Relaxed structures from a DFT study of interstitial Mo in In3AlAs4 (P-43m)

They can include metastable forms and reference structures, such as a clean host or a free molecule. Learned potentials proposed many of the starting structures, and made any amorphous part.

A periodic cell (Al6As24In18Mo, charge +5, atomic moments summing to 0.9 μB), relaxed in r2SCAN+rVV10:
49
Lattice="-5.9727 -5.9727 5.9727 -5.9727 5.9727 5.9727 -5.9727 0 -11.9455" pbc="T T T"
As -7.348 1.385 -7.443
In -8.945 -2.74 -5.957
Al -11.926 0.033 -5.987
In -8.943 2.791 -5.961
Al -5.962 0.033 -5.923
As -10.461 -4.586 -4.575
As -4.517 1.468 -4.567
As -7.332 -1.401 -4.48
As -10.534 1.387 -4.472
In -11.837 3.16 -3.115
In -8.885 0.033 -2.957
In -3.023 0.009 -2.969
In -12.006 -2.82 -2.833
In -5.801 2.88 -2.827
As -16.436 -1.361 -1.359
As -10.396 -1.414 -1.407
As -4.551 -1.407 -1.425
As -13.387 1.394 -1.365
As -7.395 1.455 -1.389
As -10.547 4.503 -1.329
Mo -14.903 0.021 0.014
Al -11.746 0.028 0.026
Al -5.958 0.002 0.012
Al -0.163 0.03 0.007
In -8.884 -2.973 0.053
In -8.902 2.988 0.061
As -13.396 -1.366 1.398
As -1.511 -1.417 1.439
As -4.512 1.45 1.411
As -7.355 -1.412 1.452
As -10.449 1.456 1.489
As -7.397 4.611 1.46
In -6.092 2.879 2.857
In -5.982 -2.986 2.989
In -8.877 0.008 2.997
In -3.025 0.033 2.983
In -11.89 2.984 3.009
In -14.919 -0.004 3.236
As -7.424 -4.515 4.51
As -10.478 -1.358 4.545
As -4.578 -1.395 4.512
As -13.306 1.467 4.583
As -7.385 1.472 4.595
In -8.975 -2.988 5.936
In -8.995 3.003 5.943
Al -11.925 -0.01 5.99
As -7.338 -1.474 7.335
As -10.537 1.467 7.392
In -8.936 -0.011 8.746

A periodic cell (Al6As24In18Mo, charge +1, atomic moments summing to 3.8 μB), relaxed in r2SCAN+rVV10:
49
Lattice="-5.9727 -5.9727 5.9727 -5.9727 5.9727 5.9727 -5.9727 0 -11.9455" pbc="T T T"
As -7.407 1.446 -7.398
Al -5.988 0.004 -5.978
In -8.966 2.991 -5.972
In -8.982 -2.98 -5.89
As -10.506 1.422 -4.55
As -4.564 1.435 -4.554
As -10.538 -4.554 -4.523
As -7.406 -1.415 -4.536
In -11.956 -2.98 -2.984
In -5.985 -2.989 -2.998
In -8.96 0.002 -2.978
In -3.014 0.001 -3.008
In -11.866 2.997 -2.989
In -5.986 2.987 -2.999
As -4.576 -1.411 -1.451
As -10.528 -1.422 -1.442
As -13.364 1.419 -1.415
As -7.412 1.441 -1.438
As -10.509 4.563 -1.418
In -8.991 -2.992 -0.015
Al -11.926 -0.024 0.028
Al -5.994 0.007 -0.011
In -8.963 2.984 -0.005
As -13.391 -1.428 1.428
As -7.44 -1.417 1.399
As -1.424 -1.412 1.404
As -10.522 1.443 1.425
As -4.57 1.445 1.407
As -7.423 4.55 1.425
In -6.08 -2.984 2.961
Mo -3.023 -2.987 2.993
In -14.929 -0.002 2.986
In -8.982 -0.001 2.972
In -3.006 0.089 2.982
In -5.989 2.999 2.963
As -7.444 -4.55 4.535
As -10.532 -1.425 4.524
As -13.393 1.447 4.53
As -7.409 1.427 4.507
As -4.595 -1.401 4.56
As -4.57 4.526 4.55
Al -5.964 -5.934 5.935
Al -11.998 -0.025 5.927
In -8.977 2.992 5.873
In -8.987 -2.979 5.952
Al -6.025 0.043 6.003
As -7.411 -1.45 7.386
As -10.546 1.405 7.367
In -8.97 -0.085 8.959

A periodic cell (Al6As24In18Mo), relaxed in r2SCAN+rVV10:
49
Lattice="-5.9727 -5.9727 5.9727 -5.9727 5.9727 5.9727 -5.9727 0 -11.9455" pbc="T T T"
In -8.922 -0.016 -8.931
As -10.506 -1.413 -7.377
As -7.398 1.435 -7.363
Al -11.933 -5.965 -5.967
In -8.92 -2.948 -5.966
Al -11.93 0.004 -5.932
Al -5.952 0.012 -5.945
In -8.971 2.986 -5.94
As -10.546 -4.46 -4.562
As -13.375 -1.427 -4.518
As -7.383 -1.407 -4.506
As -10.503 1.43 -4.505
As -4.471 1.407 -4.548
As -13.332 4.549 -4.525
In -14.919 0.006 -2.96
In -2.949 -0.039 -2.972
In -11.962 -2.957 -2.934
In -5.986 -2.967 -2.923
In -8.928 0.035 -2.943
In -11.901 3.004 -2.949
As -16.477 -1.429 -1.411
As -10.509 -1.397 -1.403
As -4.526 -1.418 -1.389
As -13.353 1.444 -1.41
As -7.358 1.448 -1.385
Mo -7.45 4.475 -1.408
As -10.495 4.588 -1.402
In -8.943 -2.959 0.007
Al -11.956 0.002 0.032
Al -5.95 0.021 0.039
In -9.072 2.864 0.097
As -13.385 -1.416 1.445
As -7.385 -1.421 1.46
As -10.558 1.385 1.536
As -4.509 1.411 1.469
As -7.335 4.551 1.465
In -11.851 -3.045 2.921
In -14.999 0.096 2.912
In -5.955 -2.98 3.012
In -8.937 -0.031 3.044
In -5.947 2.96 3.004
As -7.389 -4.542 4.557
As -10.499 -1.414 4.626
As -13.358 1.429 4.6
As -7.381 1.426 4.575
In -8.954 -3.01 6.001
In -8.923 3.002 5.993
Al -11.908 0.022 6.056
As -10.478 1.463 7.434

A periodic cell (Al12As48In36Mo, charge +2, atomic moments summing to 1.7 μB), relaxed in r2SCAN+rVV10:
97
Lattice="5.9727 11.9455 5.9727 5.9727 5.9727 -11.9455 -5.9727 11.9455 -5.9727" pbc="T T T"
In 2.984 23.83 -14.93
In 2.839 17.703 -14.786
As 4.514 13.386 -13.369
As 1.302 16.379 -13.256
In 2.988 20.896 -11.99
Al 5.925 11.982 -11.91
In 2.985 14.895 -11.877
Al -0.046 17.946 -11.902
Al 5.939 23.927 -11.901
As 4.552 10.489 -10.512
As 1.397 13.344 -10.482
As 7.413 13.354 -10.502
As -1.454 16.474 -10.506
As 4.551 16.501 -10.527
As 7.375 19.337 -10.524
As 1.437 19.353 -10.526
As 4.538 22.436 -10.529
As 7.398 25.332 -10.493
In 6.018 8.952 -8.96
In 3.012 11.947 -8.955
In 5.984 14.938 -8.952
In 3.002 17.938 -8.964
In 8.951 17.915 -8.954
In 5.964 20.897 -8.951
In 2.966 23.862 -8.973
In 5.901 26.839 -8.973
In 0.003 14.948 -8.94
In 0 20.9 -8.948
In 8.937 23.881 -8.942
As 4.552 7.399 -7.425
As 1.451 10.502 -7.425
As 7.381 10.523 -7.38
As -1.46 13.384 -7.359
As 4.536 13.387 -7.386
As 1.44 16.5 -7.418
As 7.399 16.496 -7.394
As 10.522 19.338 -7.378
As 4.539 19.351 -7.384
As 1.418 22.454 -7.395
As 7.387 22.453 -7.392
As 4.512 25.286 -7.398
In -3.158 15.086 -6.18
In 3.009 8.965 -5.982
Al -5.932 11.942 -5.97
Al 0.032 11.878 -6.01
Al 5.965 11.965 -5.951
In 8.962 14.933 -5.987
In 2.972 14.955 -5.98
Al -0.009 17.849 -5.968
Al 5.966 17.914 -5.969
In 2.959 20.893 -5.966
In 8.948 20.897 -5.972
Al 5.954 23.876 -5.97
As 1.413 7.434 -4.566
As 10.524 16.507 -4.555
As -1.446 10.529 -4.529
As 4.536 10.525 -4.534
As -4.408 13.37 -4.548
Mo -1.458 13.407 -4.512
As 1.381 13.39 -4.519
As 7.409 13.385 -4.541
As -1.433 16.331 -4.544
As 4.543 16.483 -4.537
As 1.394 19.316 -4.549
As 7.393 19.343 -4.543
As 4.523 22.462 -4.535
In 2.998 6.029 -3.025
In 0.012 8.96 -2.953
In 2.971 11.924 -2.96
In 5.977 14.931 -2.982
In 8.948 17.914 -2.993
In 3.034 17.976 -3.012
In -0.024 20.886 -3
In 5.967 20.907 -3.001
In 2.953 23.868 -2.979
In 0.206 15.092 -2.816
As -1.425 13.369 -1.569
As 1.297 4.665 -1.546
As 4.552 7.374 -1.408
As 1.437 10.496 -1.407
As 4.544 13.37 -1.434
As 7.396 16.494 -1.427
As -1.442 19.324 -1.445
As 4.559 19.378 -1.408
As 1.404 22.444 -1.44
As 1.55 16.616 -1.305
In 3.001 8.938 0.02
Al -0.004 11.941 -0.042
Al 5.967 11.934 -0.001
In 3.02 14.893 0.045
In 8.942 14.924 -0.012
Al 5.973 17.916 0
In 2.95 20.906 -0.016
As 4.538 10.52 1.432
As 7.397 13.369 1.426
As 4.534 16.509 1.434
In 5.92 14.895 2.949

A periodic cell (Al12As48In36Mo), relaxed in r2SCAN+rVV10:
97
Lattice="5.9727 11.9455 5.9727 5.9727 5.9727 -11.9455 -5.9727 11.9455 -5.9727" pbc="T T T"
In 2.977 11.949 -14.923
In 2.885 17.809 -14.824
As 4.534 13.385 -13.373
As 1.356 16.422 -13.303
In 3.005 20.883 -11.987
In 2.986 8.959 -11.941
Al -0.007 11.943 -11.937
Al 5.946 11.967 -11.927
In 2.991 14.908 -11.902
Al -0.029 17.935 -11.92
Al 5.956 23.912 -11.921
As 4.55 10.508 -10.509
As 1.408 13.368 -10.493
As 7.406 13.364 -10.506
As -1.44 16.484 -10.51
As 4.557 16.493 -10.517
As 7.395 19.341 -10.514
As 1.432 19.358 -10.526
As 4.537 22.451 -10.525
As 7.403 25.329 -10.51
In 2.984 5.977 -8.958
In 6.008 8.938 -8.975
In -0.005 8.964 -8.961
In 2.994 11.945 -8.954
In 5.975 14.928 -8.95
In 2.995 17.93 -8.97
In 8.956 17.914 -8.956
In 5.973 20.907 -8.959
In 2.978 23.879 -8.965
In 5.934 26.856 -8.972
In -2.998 11.952 -8.932
In -0.016 14.936 -8.927
As 4.547 7.408 -7.407
As 1.439 10.507 -7.414
As 7.398 10.511 -7.4
As -1.425 13.36 -7.374
As 4.537 13.382 -7.388
As 1.44 16.5 -7.416
As 7.399 16.49 -7.396
As 10.513 19.339 -7.392
As 4.544 19.353 -7.398
As 1.425 22.46 -7.399
As 7.397 22.463 -7.393
As 4.527 25.306 -7.396
In -3.095 15.032 -6.081
Al -0.001 5.981 -5.971
In -2.994 8.991 -5.961
In 2.989 8.965 -5.974
Al -5.958 11.938 -5.974
Al 0.021 11.925 -5.995
Al 5.97 11.946 -5.971
In 2.961 14.939 -5.964
In 8.956 14.927 -5.977
Al 0.007 17.894 -5.98
Al 5.973 17.921 -5.973
In 2.986 20.911 -5.968
As -1.421 10.547 -4.552
As -4.509 13.346 -4.566
As 1.401 13.364 -4.556
As -1.409 16.455 -4.572
As 10.51 16.495 -4.552
As 1.422 19.342 -4.554
As 1.411 7.424 -4.545
As 4.535 10.53 -4.54
Mo -1.47 13.414 -4.503
As 7.398 13.374 -4.543
As 4.547 16.491 -4.548
As 7.397 19.349 -4.542
As 4.532 22.474 -4.533
In 2.993 6.008 -3.009
In -0.012 8.99 -2.978
In 5.969 8.967 -2.991
In 2.959 11.954 -2.983
In 5.971 14.935 -2.986
In -2.974 17.875 -3.001
In 3.018 17.956 -3.002
In -0.007 20.891 -2.992
In 0.109 15.04 -2.89
As 1.356 4.61 -1.496
As -1.399 13.35 -1.468
As 4.556 7.398 -1.426
As 1.439 10.507 -1.417
As 4.546 13.369 -1.432
As 7.396 16.496 -1.426
As 1.499 16.56 -1.365
As -1.439 19.334 -1.437
As 4.544 19.37 -1.41
As 1.413 22.452 -1.435
In 2.993 8.946 0.007
Al 0.008 11.94 -0.017
Al 5.97 11.94 -0.001
In 3.007 14.91 0.024
In 8.948 14.93 0
As 4.544 10.515 1.43
As 7.397 13.367 1.428
As 4.539 16.503 1.431
In 5.942 14.908 2.965

A periodic cell (Al12As48In36Mo, charge +1, atomic moments summing to 3.7 μB), relaxed in r2SCAN+rVV10:
97
Lattice="5.9727 11.9455 5.9727 5.9727 5.9727 -11.9455 -5.9727 11.9455 -5.9727" pbc="T T T"
As 1.356 19.404 -16.431
In 2.991 17.92 -14.85
As 1.415 16.477 -13.356
As 4.561 19.362 -13.352
As 4.537 25.315 -13.358
As 4.523 13.341 -13.344
Al 5.976 11.94 -11.922
In 2.993 14.933 -11.935
Al 0.003 17.935 -11.945
Al 5.975 17.915 -11.929
In 2.991 20.905 -11.924
As 4.53 10.521 -10.516
As 1.434 13.361 -10.526
As 7.402 13.378 -10.51
As -1.446 16.512 -10.543
As 4.546 16.489 -10.511
As 1.429 19.347 -10.509
As 4.549 22.465 -10.509
As 7.386 25.307 -10.502
In 0.01 8.961 -8.96
In 8.954 11.952 -8.954
In 5.972 14.932 -8.953
In 0.064 15.013 -9.042
In 2.996 17.926 -8.957
In 8.952 17.919 -8.953
In 5.977 20.904 -8.959
In 2.986 23.893 -8.96
In 8.955 23.876 -8.961
In 5.965 26.881 -8.959
In 5.909 9.042 -8.866
In 2.985 11.955 -8.948
As -1.361 13.427 -7.456
As 4.525 7.396 -7.39
As 1.431 10.516 -7.401
As 7.419 10.541 -7.365
As 4.549 13.372 -7.397
As 1.443 16.493 -7.395
As 7.398 16.491 -7.399
As 4.552 19.348 -7.403
As 1.428 22.464 -7.403
As 7.402 22.458 -7.398
As 4.544 25.32 -7.403
In 2.983 8.968 -5.96
Al 0.031 11.944 -5.965
Mo -2.976 11.953 -5.953
Al 5.972 11.96 -5.953
In 2.994 14.926 -5.97
In 8.952 14.939 -5.969
In -2.986 15.008 -5.97
Al 0.001 17.915 -5.985
Al 5.97 17.916 -5.973
Al 11.914 17.921 -5.973
In 2.99 20.906 -5.989
In 8.954 20.898 -5.971
Al 5.973 23.891 -5.984
As 1.452 19.324 -4.568
As 4.559 22.45 -4.559
As 1.434 7.39 -4.549
As -1.356 10.456 -4.481
As 4.548 10.518 -4.542
As 1.433 13.379 -4.538
As 7.403 13.384 -4.534
As -1.414 16.505 -4.529
As 4.548 16.485 -4.547
As 10.514 16.491 -4.541
As 7.397 19.345 -4.547
In -0.057 20.824 -3.063
In 2.986 23.896 -3.066
In 2.994 5.978 -2.981
In 5.972 8.961 -2.984
In 2.991 11.946 -2.989
In 0.007 14.931 -2.984
In 5.971 14.934 -2.982
In 2.991 17.903 -2.988
In 8.952 17.921 -2.993
In 0.068 8.868 -2.89
As 1.371 22.415 -1.48
As 1.414 4.56 -1.438
As 4.545 7.404 -1.425
As 1.439 10.529 -1.415
As 4.541 13.375 -1.43
As 1.43 16.489 -1.427
As 7.4 16.494 -1.431
As 4.562 19.332 -1.444
In 2.989 8.958 0.006
Al 5.97 11.943 -0.012
In 2.987 14.928 0
In 8.956 14.932 -0.016
Al 0 17.907 0
Al 5.974 17.907 0.003
In 2.992 20.828 0.003
As 4.54 10.53 1.425
As 1.432 13.375 1.431
As 7.384 13.39 1.411
As 4.545 16.487 1.428
In 5.968 14.932 2.988
As 4.54 13.379 4.54

A periodic cell (Al12As48In36Mo, charge +3, atomic moments summing to 2.5 μB), relaxed in r2SCAN+rVV10:
97
Lattice="5.9727 11.9455 5.9727 5.9727 5.9727 -11.9455 -5.9727 11.9455 -5.9727" pbc="T T T"
In 2.975 23.853 -14.916
In 2.801 17.73 -14.739
As 4.524 13.395 -13.385
As 1.3 16.343 -13.246
In 2.985 20.916 -11.975
Al 5.941 11.985 -11.929
In 3.002 14.884 -11.865
Al -0.032 17.928 -11.893
Al 5.958 23.931 -11.906
As 4.571 10.482 -10.54
As 1.4 13.337 -10.478
As -1.452 16.462 -10.5
As 4.557 16.504 -10.527
As 7.384 19.34 -10.52
As 1.445 19.351 -10.529
As 4.558 22.441 -10.53
In 3.049 11.951 -8.985
In 5.989 14.939 -8.954
In 3.015 17.946 -8.965
In 8.955 17.907 -8.956
In 0.011 20.903 -8.95
In 2.973 23.859 -8.977
In 5.9 26.823 -8.986
In 6.011 8.964 -8.949
In 0.017 14.946 -8.932
In 5.974 20.898 -8.949
In 8.947 23.879 -8.944
As 1.526 10.426 -7.496
As 4.573 7.37 -7.431
As 7.383 10.529 -7.38
As 4.54 13.385 -7.387
As 1.448 16.505 -7.421
As 7.407 16.487 -7.399
As 10.524 19.335 -7.383
As 4.549 19.353 -7.384
As 1.428 22.453 -7.4
As 7.396 22.456 -7.393
As 4.517 25.281 -7.401
As -1.428 13.359 -7.307
In -3.172 15.109 -6.158
Al 0.14 11.803 -6.11
Al 0.006 5.968 -5.975
In 3.049 8.932 -5.973
Al -5.942 11.928 -5.986
In 8.969 14.929 -5.99
In 2.972 14.956 -5.99
Al 0.012 17.869 -5.983
Al 5.965 17.897 -5.981
In 2.966 20.895 -5.971
In 8.947 20.89 -5.981
Al 5.96 23.873 -5.974
Al 5.97 11.971 -5.946
As 1.411 7.442 -4.569
As 10.53 16.502 -4.557
As 7.401 19.319 -4.562
As 4.54 10.528 -4.536
As -1.425 10.612 -4.546
As -4.416 13.364 -4.547
Mo -1.459 13.409 -4.501
As 1.339 13.365 -4.549
As 7.419 13.384 -4.542
As -1.427 16.352 -4.546
As 4.542 16.473 -4.534
As 1.406 19.319 -4.548
As 4.529 22.465 -4.534
In 3.005 6.036 -3.032
In 0.021 8.984 -2.961
In 2.976 11.921 -2.96
In 5.988 14.929 -2.985
In 8.951 17.904 -2.998
In 3.047 17.984 -3.014
In -0.022 20.884 -3.011
In 5.963 20.873 -3.038
In 2.958 23.864 -2.977
In 0.196 15.119 -2.801
As 1.303 4.659 -1.569
As -1.42 13.369 -1.556
As 4.557 7.377 -1.415
As 1.452 10.496 -1.405
As 4.552 13.368 -1.442
As 7.4 16.494 -1.428
As -1.426 19.325 -1.446
As 4.568 19.386 -1.401
As 1.405 22.443 -1.448
As 1.576 16.614 -1.304
In 3.015 8.938 0.023
Al 0.02 11.931 -0.03
Al 5.977 11.929 -0.007
In 3.037 14.882 0.049
In 8.948 14.922 -0.021
In 2.962 20.929 -0.023
As 1.443 7.382 1.436
As 4.546 10.524 1.429
As 7.41 13.366 1.423
As 4.542 16.508 1.432
As 1.45 19.367 1.446
In 5.919 14.881 2.936

A periodic cell (Al6As24In18Mo, charge +2, atomic moments summing to 1.7 μB), relaxed in r2SCAN+rVV10:
49
Lattice="-5.9727 -5.9727 5.9727 -5.9727 5.9727 5.9727 -5.9727 0 -11.9455" pbc="T T T"
As -7.47 1.538 -7.461
As -10.433 -1.409 -7.334
Al -6.101 0.134 -6.07
In -8.891 -3.013 -5.925
Al -11.912 0.007 -5.94
In -9.003 3.019 -5.946
As -10.479 -4.529 -4.482
As -13.356 -1.398 -4.524
As -7.311 -1.382 -4.518
As -4.576 1.327 -4.463
As -10.501 1.438 -4.496
Mo -4.565 -1.475 -4.368
In -11.917 -2.936 -2.981
In -14.931 0.007 -2.982
In -8.957 -0.012 -2.957
In -11.986 2.963 -2.963
In -2.719 0.181 -2.833
As -4.503 -1.382 -1.558
As -7.34 1.394 -1.469
As -10.501 -1.43 -1.369
As -13.378 1.409 -1.412
As -10.59 4.549 -1.331
In -8.895 2.855 -0.072
Al -11.97 0.007 0.02
Al -5.94 -0.006 -0.017
In -9 -2.997 0.099
Al -17.866 -0.003 0.057
As -7.368 -1.431 1.43
As -4.549 1.432 1.427
As -13.386 -1.429 1.456
As -10.503 1.417 1.46
As -7.454 4.534 1.458
In -11.934 -2.958 3.001
In -5.868 -2.91 2.996
In -14.965 -0.052 3.028
In -8.897 -0.004 3.017
In -2.984 -0.001 2.975
In -5.978 2.967 3.01
In -12.065 2.744 3.138
As -10.508 -1.407 4.556
As -7.368 1.418 4.568
As -7.255 -4.386 4.676
As -13.486 1.337 4.681
In -8.948 2.986 5.924
In -8.976 -2.938 6.031
Al -11.928 -0.014 6.026
As -10.497 1.455 7.402
As -7.404 4.541 7.401
As -10.532 -1.41 10.509

A periodic cell (Al6As24In18Mo, charge +3, atomic moments summing to 2.4 μB), relaxed in r2SCAN+rVV10:
49
Lattice="-5.9727 -5.9727 5.9727 -5.9727 5.9727 5.9727 -5.9727 0 -11.9455" pbc="T T T"
In -8.947 0 -8.963
As -10.482 -1.39 -7.378
As -7.425 1.457 -7.425
Al -5.987 0.017 -6.085
In -9.077 -3.113 -6.042
In -8.987 2.976 -5.997
As -7.411 -1.41 -4.582
As -10.557 1.465 -4.559
As -10.556 -4.553 -4.49
As -4.532 1.405 -4.522
In -11.982 -2.959 -2.991
In -14.919 0.013 -2.989
In -9.141 -0.032 -3.005
Mo -6.028 -0.01 -2.976
In -2.764 -0.011 -2.989
In -11.976 3.017 -3.007
As -10.515 4.554 -1.472
As -10.557 -1.462 -1.372
As -16.473 -1.404 -1.434
As -4.495 -1.371 -1.423
As -13.353 1.45 -1.436
As -7.397 1.446 -1.417
In -8.867 -2.956 -0.054
Al -17.899 -0.002 -0.008
Al -11.981 0.01 0.012
Al -5.949 0 0.098
In -9.079 3.04 0.064
As -13.412 -1.431 1.393
As -1.445 -1.402 1.403
As -10.511 1.384 1.438
As -4.512 1.445 1.448
As -7.342 4.495 1.366
As -7.389 -1.442 1.453
In -5.919 -2.95 3.007
In -11.928 -2.826 2.984
In -14.926 -0.002 2.956
In -8.925 -0.001 2.991
In -11.909 2.887 3.026
In -5.918 3.007 2.987
As -13.378 1.384 4.541
As -7.351 1.427 4.491
As -7.341 -4.494 4.562
As -10.452 -1.412 4.564
In -8.936 -2.996 5.99
Al -11.905 0.003 5.954
Al -5.984 -0.002 5.978
In -8.839 2.856 6.049
As -7.409 -1.412 7.397
As -10.531 1.442 7.408

A periodic cell (Al6As24In18Mo, charge +4, net moment 2 μB), relaxed in HSE06:
49
Lattice="-5.9727 -5.9727 5.9727 -5.9727 5.9727 5.9727 -5.9727 0 -11.9455" pbc="T T T"
As -7.355 1.393 -7.437
Al -11.923 0.03 -5.988
In -8.952 2.803 -5.957
In -8.962 -2.771 -5.945
Al -5.964 0.032 -5.925
As -4.521 1.465 -4.552
As -10.476 -4.57 -4.545
As -7.349 -1.399 -4.489
As -10.536 1.389 -4.467
In -11.845 3.149 -3.09
In -8.899 0.022 -2.953
In -3.007 0.008 -2.971
In -12.001 -2.838 -2.847
In -5.832 2.894 -2.841
As -16.432 -1.373 -1.369
As -10.412 -1.419 -1.397
As -4.544 -1.408 -1.429
As -13.373 1.409 -1.396
As -7.403 1.449 -1.389
As -10.533 4.513 -1.33
Mo -14.903 0.039 0.006
Al -11.777 0.025 0.026
Al -5.957 0.001 0.012
Al -0.133 0.034 0.003
In -8.894 -2.974 0.059
In -8.914 2.984 0.06
As -13.403 -1.382 1.408
As -1.491 -1.42 1.425
As -4.504 1.444 1.411
As -7.361 -1.412 1.456
As -10.461 1.455 1.488
As -7.393 4.599 1.456
In -6.065 2.892 2.868
In -5.965 -2.977 2.993
In -8.889 0.011 2.997
In -3.001 0.027 2.976
In -11.906 2.993 3.007
In -14.913 0.001 3.216
As -7.416 -4.513 4.508
As -10.483 -1.366 4.544
As -4.557 -1.387 4.512
As -13.317 1.472 4.588
As -7.384 1.471 4.584
In -8.971 -2.991 5.932
In -8.989 3.001 5.944
Al -11.924 0.002 5.99
As -7.344 -1.477 7.331
As -10.524 1.464 7.395
In -8.914 -0.001 8.76

A periodic cell (Al6As24In18Mo, charge +3, net moment 3 μB), relaxed in HSE06:
49
Lattice="-5.9727 -5.9727 5.9727 -5.9727 5.9727 5.9727 -5.9727 0 -11.9455" pbc="T T T"
As -7.408 1.418 -7.383
In -9.184 -2.823 -6.177
In -8.999 3.002 -6.011
Al -11.903 5.939 -5.986
Al -6.019 -0.02 -5.935
As -10.516 1.415 -4.556
As -4.559 1.408 -4.553
As -10.393 -4.57 -4.549
As -7.424 -1.59 -4.55
As -13.367 -1.436 -4.538
As -13.337 4.546 -4.515
In -11.956 -3.036 -3.015
In -8.959 -0.028 -3.031
In -2.926 0.05 -3.006
In -11.98 2.917 -2.987
In -5.765 -2.801 -2.818
As -10.459 -1.519 -1.523
As -7.419 1.418 -1.488
As -13.442 1.389 -1.352
As -4.412 -1.3 -1.312
As -10.645 4.406 -1.31
Al -11.852 -0.14 -0.145
In -8.96 -3.055 -0.049
Al -6.012 0.039 0.011
In -8.948 2.926 0.011
As -13.388 -1.358 1.415
As -7.458 -1.439 1.364
As -10.624 1.394 1.43
As -4.558 1.452 1.415
As -7.424 4.55 1.389
Mo -13.423 1.463 1.466
In -6.035 -3.007 2.915
In -2.969 0.046 2.936
In -11.921 -2.968 2.982
In -8.999 -0.066 2.99
In -6.005 2.982 2.951
In -15.112 -0.211 3.163
As -4.682 -1.306 4.391
As -13.346 1.41 4.385
As -10.506 -1.472 4.55
As -7.452 1.435 4.49
As -4.582 4.508 4.515
As -7.357 -4.534 4.57
Al -11.925 -0.033 5.92
In -8.944 -3.001 5.975
Al -6.036 0.038 5.966
In -8.911 2.966 6.009
As -10.532 1.428 7.372
In -9.028 -0.063 8.937

A periodic cell (Al6As24In18Mo, charge +2, net moment 2 μB), relaxed in HSE06:
49
Lattice="-5.9727 -5.9727 5.9727 -5.9727 5.9727 5.9727 -5.9727 0 -11.9455" pbc="T T T"
As -7.397 1.407 -7.394
In -9.167 -2.838 -6.194
In -9.006 2.961 -6.013
Al -6.019 -0.041 -5.934
As -7.421 -1.608 -4.553
As -4.551 1.399 -4.56
As -10.39 -4.544 -4.548
As -13.371 -1.449 -4.538
As -10.526 1.394 -4.549
As -13.33 4.549 -4.53
In -11.931 -3.019 -2.996
In -8.961 -0.068 -3.028
In -2.925 0.042 -3.013
In -11.969 2.931 -2.989
In -5.949 2.963 -2.975
In -5.765 -2.817 -2.817
As -10.516 -1.456 -1.463
As -7.43 1.399 -1.472
As -13.45 1.422 -1.39
As -4.422 -1.294 -1.315
As -10.611 4.44 -1.344
In -8.978 -3.038 -0.07
Al -11.95 -0.096 -0.05
Al -17.86 -0.011 -0.001
Al -6.018 0.034 0.024
In -8.954 2.939 0.004
As -13.391 -1.463 1.421
As -7.462 -1.448 1.372
As -10.6 1.433 1.444
As -4.558 1.455 1.418
As -7.411 4.548 1.386
Mo -13.411 1.467 1.452
In -6.027 -3.004 2.916
In -2.962 0.041 2.931
In -9.011 -0.054 2.973
In -6.002 2.989 2.963
In -15.047 -0.227 3.093
As -4.676 -1.303 4.397
As -13.354 1.428 4.389
As -10.516 -1.466 4.543
As -7.456 1.431 4.492
As -4.57 4.514 4.525
As -7.356 -4.535 4.563
Al -11.942 -0.014 5.907
In -8.949 -2.999 5.965
Al -6.043 0.032 5.97
In -8.916 2.973 6.004
As -10.529 1.424 7.369
In -9.01 -0.055 8.941

A periodic cell (Al6As24In18Mo, charge +1, net moment 5 μB), relaxed in HSE06:
49
Lattice="-5.9727 -5.9727 5.9727 -5.9727 5.9727 5.9727 -5.9727 0 -11.9455" pbc="T T T"
As -7.394 1.405 -7.417
In -8.959 -2.923 -5.976
Al -5.972 0.003 -5.961
In -8.953 2.91 -5.975
As -10.593 -4.489 -4.483
As -7.393 -1.422 -4.533
As -10.522 1.409 -4.535
As -4.523 1.416 -4.549
In -11.888 3.08 -3.073
In -5.963 -2.979 -2.987
In -8.955 -0.003 -2.987
In -2.98 -0.016 -2.987
In -12.001 -2.889 -2.899
In -5.895 2.895 -2.896
As -13.303 1.477 -1.498
As -10.486 -1.41 -1.399
As -4.542 -1.429 -1.437
As -7.418 1.405 -1.405
As -10.517 4.541 -1.409
In -8.944 -2.993 0.012
Mo -14.919 0.008 0.019
Al -11.917 0.014 0.015
Al -5.971 -0.023 0
In -8.96 2.977 0.004
As -7.399 -1.432 1.434
As -1.453 -1.415 1.395
As -10.511 1.44 1.446
As -4.522 1.41 1.4
As -7.408 4.548 1.414
As -13.297 -1.495 1.488
In -6.033 2.903 2.901
In -5.975 -2.981 2.981
In -8.961 -0.013 2.976
In -2.989 -0.005 2.976
In -14.919 0.004 3.057
As -7.402 -4.537 4.518
As -4.549 -1.419 4.527
As -7.415 1.418 4.541
As -4.603 4.493 4.487
As -10.501 -1.421 4.556
As -13.354 1.447 4.55
Al -5.999 -5.956 5.955
In -8.949 -2.998 5.959
Al -11.944 -0.004 5.97
Al -5.972 0.004 5.957
In -8.968 2.981 5.951
As -7.397 -1.432 7.377
As -10.532 1.449 7.386
In -8.968 0.006 8.88

A periodic cell (Al6As24In18Mo), relaxed in HSE06:
49
Lattice="-5.9727 -5.9727 5.9727 -5.9727 5.9727 5.9727 -5.9727 0 -11.9455" pbc="T T T"
In -8.929 0.026 -8.969
As -7.392 1.45 -7.399
In -9.067 -2.897 -6.071
In -8.964 3.003 -5.96
Al -5.994 0.006 -5.949
As -10.476 -4.57 -4.552
As -7.396 -1.465 -4.558
As -4.538 1.446 -4.554
As -13.374 -1.436 -4.529
As -10.514 1.43 -4.532
As -13.356 4.547 -4.539
In -11.908 -3.001 -3.004
In -14.944 -0.015 -2.966
In -8.95 -0.033 -3.003
In -2.963 0.029 -3.015
In -11.968 2.96 -2.971
In -5.865 -2.885 -2.899
As -10.506 -1.441 -1.447
As -4.472 -1.366 -1.375
As -13.391 1.414 -1.41
As -7.411 1.43 -1.445
As -10.568 4.489 -1.369
In -8.944 -3.012 -0.056
Al -17.885 -0.005 -0.006
Al -11.927 -0.013 -0.029
Al -5.993 0.02 0.012
In -8.956 2.964 0.022
As -13.362 -1.406 1.419
As -7.428 -1.433 1.412
As -10.536 1.413 1.42
As -4.538 1.438 1.432
As -7.394 4.545 1.42
Mo -13.409 1.468 1.466
In -5.995 -2.994 2.949
In -11.949 -2.969 2.985
In -8.995 -0.014 2.982
In -5.985 2.978 2.983
In -15.014 -0.111 3.082
As -7.384 -4.542 4.541
As -10.506 -1.452 4.55
As -4.603 -1.367 4.476
As -13.339 1.411 4.495
As -7.423 1.423 4.529
As -4.551 4.521 4.534
Al -11.933 -0.006 5.945
In -8.942 -2.993 5.974
Al -5.997 0.022 5.991
In -8.935 2.973 5.999
As -10.511 1.42 7.401
